Relaxed surfaces of InSnCuS4 (P4122)

Miller indices refer to the conventional cell with roughly a = 7.4 Å, c = 10.5 Å. A slab's termination, or an adsorbate's site, needn't be the most stable one. Unless it was free, the lattice is the bulk crystal's, which may come from another functional.

A (001) slab (8 Cu, 8 In, 32 S and 8 Sn atoms), relaxed in r2SCAN+rVV10 with the first 26 atoms held:
56
Lattice="7.4136 0 0 0 14.8273 0 0 0 24.7987" pbc="T T F"
S 1.884 3.663 11.048
S 1.884 11.077 11.048
S 1.885 0.033 11.094
S 5.529 0.033 11.09
In 0 1.823 11.092
Sn 3.707 1.823 11.092
S 5.53 3.663 11.136
S 1.885 7.447 11.094
S 5.529 7.447 11.09
In 0 9.237 11.092
Sn 3.707 9.237 11.092
S 5.53 11.077 11.136
Cu 1.888 5.526 12.399
Cu 1.888 12.939 12.399
In 5.59 0 13.707
S 3.75 1.884 13.663
S 7.381 1.885 13.709
Sn 5.591 3.707 13.707
S 7.381 5.529 13.705
In 5.59 7.414 13.707
S 3.75 9.298 13.663
S 7.381 9.298 13.709
Sn 5.591 11.12 13.707
S 7.381 12.943 13.705
S 3.75 5.53 13.751
S 3.75 12.943 13.751
S 3.65 5.47 8.156
Cu 5.635 9.492 8.17
S 3.646 12.988 8.163
S 0.02 5.478 8.276
S 0.317 9.309 8.332
S 0.01 12.991 8.285
S 0.152 1.895 8.392
S 3.657 1.895 8.52
S 3.555 9.309 8.487
Sn 1.85 3.744 8.586
In 1.851 7.14 8.593
Sn 1.836 11.394 8.606
In 1.852 14.811 8.563
Cu 5.478 5.506 9.675
Cu 5.471 12.937 9.685
Cu 1.904 1.941 15.144
Cu 1.899 9.351 15.092
Sn 3.553 5.644 16.203
In 0.147 5.665 16.223
In 0.145 12.873 16.222
Sn 3.551 12.9 16.205
S 5.503 3.845 16.323
S 5.528 11.208 16.28
S 5.525 7.216 16.4
S 1.9 7.457 16.532
S 5.502 14.541 16.483
S 1.871 14.737 16.506
Cu 5.232 1.786 16.625
S 1.876 3.833 16.623
S 1.902 11.11 16.652

A (101) slab (8 Cu, 8 In, 32 S and 8 Sn atoms), relaxed in r2SCAN+rVV10 with the first 22 atoms held:
56
Lattice="7.4136 0 0 0 12.8197 0 0 0 25.7086" pbc="T T F"
S 5.53 4.245 11.645
S 3.75 1.033 11.656
S 7.381 1.07 11.682
S 1.884 4.317 11.696
S 0.033 7.444 11.733
S 3.663 7.407 11.706
S 1.885 10.686 11.68
S 5.529 10.683 11.678
Cu 1.888 2.137 12.434
Cu 5.526 8.507 12.49
Sn 1.823 6.389 13.218
In 5.59 12.799 13.218
Cu 5.526 4.27 13.946
Cu 1.888 10.64 14.002
S 0.033 5.333 14.704
S 3.663 5.371 14.731
S 1.884 8.461 14.74
S 1.885 2.091 14.756
S 5.529 2.095 14.758
S 5.53 8.533 14.791
S 3.75 11.745 14.781
S 7.381 11.707 14.755
In 5.561 4.272 6.709
Sn 1.857 10.682 7.038
Cu 5.557 8.538 8.614
S 0.073 9.652 8.619
Cu 1.857 2.134 8.745
S 3.771 3.217 8.706
S 7.336 3.184 8.661
S 5.527 6.342 8.667
S 1.894 6.383 8.722
S 3.65 9.682 8.661
S 1.888 12.722 8.677
S 5.519 12.815 8.76
In 0.007 5.341 10.131
Sn 3.697 5.345 10.141
Sn 5.59 2.119 10.163
In 1.826 8.509 10.195
Sn 3.724 11.737 10.224
In 7.402 11.736 10.218
In 0.028 1.063 16.319
Sn 3.697 1.071 16.3
In 1.823 4.22 16.339
Sn 3.706 7.447 16.33
Sn 5.584 10.648 16.31
In 7.39 7.441 16.351
Cu 5.568 4.216 17.517
Cu 1.843 10.679 17.457
S 1.883 6.405 17.711
S 3.738 9.582 17.734
S 5.531 12.776 17.686
S 1.921 0.026 17.781
S 3.691 3.123 17.792
S 0.019 3.154 17.835
S 5.494 6.391 17.772
S 7.366 9.616 17.773

A (211) slab (16 Cu, 16 In, 64 S and 16 Sn atoms), relaxed in r2SCAN+rVV10 with the first 38 atoms held:
112
Lattice="12.8197 0 0 -4.2451 14.1875 0 0 0 27.0163" pbc="T T F"
Cu 4.241 2.225 11.541
Cu 2.158 9.403 11.571
S 2.062 1.598 11.93
S 8.512 1.584 11.938
S 1.045 5.13 11.937
S -1.079 12.284 11.888
S 7.491 5.208 11.966
S -0.017 8.709 11.992
S 6.421 8.681 12.009
S 5.295 12.286 11.988
Sn 8.543 7.411 12.715
In 10.666 0.349 12.767
S 11.754 2.597 13.489
S 4.284 6.178 13.543
S 10.665 6.206 13.525
S 9.633 9.619 13.52
S 2.205 13.224 13.5
S 8.574 13.237 13.491
S 5.308 2.588 13.572
S 3.259 9.707 13.568
Cu 0.025 12.593 13.882
Cu 2.108 5.487 13.97
In 1.033 1.281 14.334
In 7.478 1.323 14.308
In 6.399 4.833 14.296
Sn -1.054 8.417 14.308
Sn 5.321 8.375 14.334
Sn 4.277 11.958 14.347
Cu 10.691 4.246 14.731
Cu 8.528 11.256 14.702
S 7.453 7.127 15.048
S 3.204 0.051 15.127
S 1.008 7.13 15.148
S -0.021 10.615 15.098
S 6.349 10.629 15.091
S 5.332 14.16 15.097
S 2.133 3.524 15.169
S 8.515 3.552 15.153
S 8.473 9.45 6.85
S 2.369 9.28 6.992
S 4.326 2.36 7.089
S 3.449 5.867 7.256
S 1.172 12.922 7.275
Sn -1.15 4.462 7.89
In 6.225 1.082 8.113
Cu 0.545 8.775 8.14
In -3.272 11.096 8.125
In 3.109 11.405 8.126
Cu 2.546 1.662 8.243
Sn 5.29 4.407 8.201
Sn 4.25 8.149 8.211
S 7.493 3.284 8.5
Cu 8.245 8.162 8.611
S 5.36 10.352 8.598
S -0.03 6.682 8.745
S 6.394 6.825 8.728
S -2.185 13.704 8.741
S 4.099 13.824 8.689
S 1.017 3.233 8.819
S -0.941 10.305 8.828
Cu 10.261 0.245 9.241
In 2.13 5.494 9.538
Sn -0.005 12.57 9.493
S 10.702 4.165 10.287
S 5.287 0.575 10.426
S 11.899 0.716 10.438
S 4.253 4.218 10.429
S 3.191 7.726 10.407
S 9.578 7.788 10.401
S 8.518 11.333 10.417
S 2.076 11.358 10.452
Cu 8.396 3.515 10.617
Cu 6.219 10.595 10.709
In -1.059 6.469 11.139
Sn 0.005 2.993 11.204
In 5.36 6.461 11.189
In -2.113 9.984 11.199
Sn -3.165 13.492 11.183
Sn 3.216 13.566 11.168
Sn 4.266 2.213 15.92
In 2.066 9.324 15.971
S 3.246 11.552 16.647
S -3.133 11.69 16.572
S 6.428 1.099 16.729
S 5.331 4.409 16.667
S -1 4.562 16.652
S -2.097 8.129 16.73
S 4.272 8.107 16.672
S 0.039 1.044 16.895
Cu 8.503 7.531 17.074
Cu 10.645 0.437 17.219
Cu 3.824 5.975 17.198
Cu 1.85 13.156 17.227
Sn 1.143 3.31 17.395
Sn 7.648 3.334 17.442
In 5.439 10.385 17.467
In -0.961 10.46 17.614
In -1.963 13.847 17.641
Sn -0.053 6.795 17.714
S 3.154 2.01 18.251
S 2.026 5.433 18.341
S 1.01 8.976 18.323
S 8.179 5.548 18.381
S 0.086 12.615 18.373
S 9.531 2.125 18.543
S 7.351 9.069 18.459
S 6.28 12.576 18.467
Sn 8.364 11.299 18.571
In 10.392 4.5 18.769
S -1.087 6.156 19.876
S -2.396 10.759 19.947
S -3.002 12.835 19.955

A (001) slab (8 Cu, 8 In, 32 S and 8 Sn atoms), relaxed in r2SCAN+rVV10:
56
Lattice="7.4136 0 0 0 14.8273 0 0 0 24.8867" pbc="T T F"
S 1.854 11.022 7.01
S 1.849 7.501 7.08
S 5.478 7.592 7.149
S 5.478 11.06 7.285
In 0.027 9.274 7.392
Sn 3.595 9.271 7.437
Cu 1.873 6.163 8.841
Cu 1.865 12.258 8.86
S 3.829 1.878 9.539
S 0.049 1.876 9.649
S 3.77 5.494 9.85
S 7.328 5.501 9.776
In 5.554 7.374 9.761
Sn 5.557 11.143 9.818
S 7.339 12.965 9.805
S 3.728 9.289 9.913
S 7.321 9.289 9.939
S 3.753 12.971 9.862
In 5.636 0.16 9.969
Sn 5.642 3.513 9.989
Cu 2.011 1.883 11.051
Cu 1.829 9.297 11.145
Sn 3.707 5.6 12.431
In 7.409 5.6 12.43
S 1.862 7.375 12.385
S 1.859 11.169 12.428
S 5.511 11.17 12.434
S 1.903 14.802 12.427
S 1.903 3.757 12.452
S 5.555 3.755 12.459
S 5.511 7.388 12.459
In 0.005 13.013 12.457
Sn 3.707 13.013 12.456
S 5.551 14.789 12.501
Cu 5.585 1.883 13.741
Cu 5.403 9.297 13.836
S 0.092 1.875 14.948
In 1.777 7.574 14.917
Sn 1.771 10.926 14.898
S 3.685 1.875 14.973
S 3.66 5.557 15.025
S 3.644 12.907 15.037
Sn 1.856 3.729 15.069
S 0.075 5.551 15.081
S 0.086 12.914 15.111
In 1.86 14.788 15.126
S 7.365 9.29 15.237
S 3.584 9.291 15.348
Cu 5.549 4.845 16.027
Cu 5.541 13.576 16.045
Sn 3.818 1.858 17.449
In 7.387 1.861 17.495
S 1.936 3.646 17.602
S 1.936 0.179 17.737
S 5.565 0.087 17.807
S 5.56 3.608 17.876
